Relaxed point defects in YAl7N8 (Cm)

Each is one defect in a periodic cell, named by the atoms that it adds and removes. Nearby atoms may have rearranged, and its site needn't be the most stable one. Unless it was free, the lattice is the bulk crystal's, which may come from another functional.

Ca in place of one Al atom (Al27CaN32Y4, charge -1), relaxed in HSE06:
64
Lattice="-5.0444 6.3776 5.5567 5.0444 6.3776 -5.5567 -5.1376 6.3776 -5.5599" pbc="T T T"
Al -0.005 11.116 -8.288
N -0.806 9.585 -7.541
Al -2.7 9.529 -7.425
Ca -2.536 12.756 -7.419
Al -2.7 15.983 -7.425
N -0.254 12.756 -7.329
N 2.139 9.617 -5.554
N -3.005 6.378 -5.528
Al -0.065 6.378 -5.471
N 1.942 6.378 -5.482
Y 4.995 6.378 -5.54
Al -5.157 9.566 -5.463
N -3.165 9.577 -5.501
Y -0.047 9.578 -5.538
Al -5.157 15.945 -5.463
N -3.165 15.935 -5.501
N -3.088 12.756 -5.252
Al -2.567 7.959 -4.575
Al 2.524 8.057 -4.568
N -0.72 7.839 -4.523
N -5.773 8.106 -4.451
Al -2.575 11.187 -4.477
N -0.676 11.3 -4.462
Al -2.575 14.324 -4.477
N -5.773 17.405 -4.451
N -5.771 11.006 -4.447
N -5.771 14.506 -4.447
N 1.759 4.548 -2.888
N 1.759 8.208 -2.888
N -3.141 4.724 -2.751
Al -0.08 4.776 -2.781
N -3.141 8.033 -2.751
Al -0.08 7.981 -2.781
Al -5.049 8.018 -2.731
Al -5.123 11.116 -2.722
N -3.208 11.112 -2.655
Al -0.033 11.202 -2.727
Al -5.123 14.395 -2.722
N -3.208 14.4 -2.656
N -0.737 6.378 -2.032
N -5.851 9.549 -1.984
N -0.773 12.756 -1.996
Al -2.673 6.378 -1.853
Al -2.47 3.193 -1.813
N -0.573 3.161 -1.792
Al -2.47 9.563 -1.812
N -0.573 9.595 -1.792
Al -7.577 12.756 -1.805
N -5.648 12.756 -1.809
Al -2.644 12.756 -1.827
Y -0.08 6.379 0.026
N -2.906 9.517 0.003
Y -5.092 9.557 0.018
Al -5.021 6.378 0.12
N -3.026 6.378 0.102
Al -2.495 4.763 1.042
Al -2.495 7.994 1.042
Al -2.52 11.077 0.989
Al -7.611 11.175 0.982
N -5.764 11.295 1.034
N -5.72 7.834 1.095
Al -5.077 7.932 2.829
N -3.153 4.856 2.855
N -3.153 7.901 2.855

Ca in place of one Al atom (Al27CaN32Y4, atomic moments summing to 0.8 μB), relaxed in HSE06:
64
Lattice="-5.0444 6.3776 5.5567 5.0444 6.3776 -5.5567 -5.1376 6.3776 -5.5599" pbc="T T T"
Al -0.002 11.071 -8.309
N -0.805 9.561 -7.552
Al -2.693 9.516 -7.42
Ca -2.445 12.756 -7.412
Al -2.693 15.996 -7.419
N -0.135 12.756 -7.333
N -3.003 6.379 -5.518
Al -0.049 6.378 -5.465
N 1.945 6.379 -5.475
Y 4.993 6.378 -5.534
Al -5.142 9.573 -5.459
N -3.155 9.573 -5.5
Y -0.063 9.569 -5.544
N 2.127 9.621 -5.546
Al -5.142 15.939 -5.459
N -3.155 15.939 -5.5
N -3.134 12.756 -5.268
Al -2.574 7.96 -4.568
Al 2.522 8.058 -4.566
N -0.718 7.825 -4.487
N -5.778 8.12 -4.456
N -5.748 11.053 -4.476
Al -2.589 11.191 -4.479
N -0.684 11.299 -4.468
Al -2.589 14.321 -4.479
N -5.748 14.46 -4.477
N -5.778 17.392 -4.456
N 1.782 4.562 -2.862
N 1.782 8.195 -2.862
N -3.152 4.699 -2.757
Al -0.044 4.693 -2.791
Al -5.047 8.063 -2.753
N -3.152 8.058 -2.757
Al -0.044 8.064 -2.791
Al -5.115 11.143 -2.734
N -3.204 11.12 -2.657
Al -0.031 11.212 -2.73
Al -5.115 14.369 -2.734
N -3.204 14.392 -2.657
N -0.824 6.379 -2.173
N -5.849 9.573 -1.996
N -0.767 12.756 -1.991
Al -2.477 3.184 -1.807
N -0.572 3.157 -1.783
Al -2.926 6.378 -1.847
Al -2.477 9.573 -1.807
N -0.572 9.6 -1.783
Al -7.577 12.756 -1.8
N -5.648 12.756 -1.793
Al -2.638 12.756 -1.824
Y -0.1 6.379 -0.09
N -2.918 9.513 0.011
Y -5.107 9.565 0.012
N -3.018 6.379 0.107
Al -5.003 6.378 0.152
Al -2.486 4.765 1.043
Al -2.486 7.992 1.043
Al -2.523 11.076 0.991
Al -7.618 11.175 0.989
N -5.729 7.836 1.088
N -5.762 11.309 1.07
N -3.151 4.858 2.849
Al -5.075 7.922 2.826
N -3.151 7.899 2.849

Ca in place of one Al atom (Al27CaN32Y4, charge +1), loosely relaxed in HSE06:
64
Lattice="-5.0444 6.3776 5.5567 5.0444 6.3776 -5.5567 -5.1376 6.3776 -5.5599" pbc="T T T"
Al 0.046 11.09 -8.281
Ca -2.244 12.819 -7.939
N -0.849 9.617 -7.535
Al -2.695 16.02 -7.456
Al -2.726 9.529 -7.211
N -3.003 12.044 -6.052
N 2.123 9.672 -5.565
Y -5.082 6.446 -5.527
Al -0.066 6.36 -5.459
N 1.936 6.416 -5.511
Al -5.161 9.566 -5.461
Y -0.051 9.562 -5.52
Al -5.167 15.963 -5.467
N -3.162 15.969 -5.509
N -3.186 9.342 -5.376
Al -0.028 12.717 -5.437
Al 2.496 8.145 -4.593
Al -2.572 10.98 -4.572
N -0.669 7.805 -4.497
Al -2.498 7.86 -4.499
N -5.748 11.067 -4.506
N -5.714 14.488 -4.485
N -5.829 8.108 -4.414
N -0.714 11.278 -4.44
Al -2.556 14.61 -4.386
N -5.821 17.472 -4.432
N 1.716 8.261 -2.898
N -3.119 4.688 -2.771
Al -4.986 8.103 -2.752
Al -5.134 11.161 -2.757
Al -0.114 7.992 -2.743
N -3.128 8.072 -2.735
N -3.209 11.158 -2.739
Al -0.021 11.217 -2.723
Al -5.179 14.405 -2.723
N -3.254 14.391 -2.692
Al -0.199 4.847 -2.566
N -0.932 6.452 -1.972
N -5.84 9.596 -1.985
N -0.753 12.761 -1.955
Al -2.462 9.584 -1.87
Al -2.621 12.773 -1.898
N -0.62 3.107 -1.802
Al -2.487 3.197 -1.796
N -5.102 6.401 -1.793
Al -2.847 6.415 -1.779
N -0.577 9.639 -1.766
Al -7.561 12.78 -1.808
N -5.644 12.774 -1.802
N 1.519 4.831 -1.719
Y 0.083 6.376 -0.094
Y -5.085 9.501 0.014
N -2.903 9.533 -0.01
N -7.951 12.693 0.049
N -3.108 6.426 0.175
Al -2.414 11.154 0.58
Al -2.484 4.835 1.026
Al -2.45 7.989 1.046
Al -7.508 11.185 1.023
N -5.848 7.779 1.079
N -5.604 11.245 1.143
N -3.141 4.896 2.849
Al -5.097 7.924 2.824
N -3.165 7.999 2.857
